Relaxed structures from a DFT study of gaseous ZrCl3Br; name: bromotrichlorozirconium

They can include metastable forms and fragments. An ion may have rearranged or come apart. Learned potentials proposed many of the starting structures.

The neutral form of ZrCl3Br (1 Br, 3 Cl and 1 Zr atoms, singlet), relaxed in ωB97X-D3(BJ):
5
pbc="F F F"
Zr -0.001 0.013 -0.024
Cl -1.56 -0.993 -1.402
Cl 2.079 -0.082 -1.025
Cl -0.587 2.222 0.315
Br 0.069 -1.16 2.135

The cation of ZrCl3Br (1 Br, 3 Cl and 1 Zr atoms, charge +1, doublet), relaxed in ωB97X-D3(BJ):
5
pbc="F F F"
Zr 0.052 -0.101 -0.306
Cl -1.584 -1.035 -1.558
Cl 2.132 -0.202 -1.191
Cl -0.502 1.889 0.824
Br -0.097 -0.551 2.231

The anion of ZrCl3Br (1 Br, 3 Cl and 1 Zr atoms, charge -1, doublet), relaxed in ωB97X-D3(BJ):
5
pbc="F F F"
Zr -0.002 0.019 -0.032
Cl -1.909 -0.951 -1.159
Cl 2.306 0.089 -0.746
Cl -0.574 2.367 -0.084
Br 0.179 -1.525 2.02
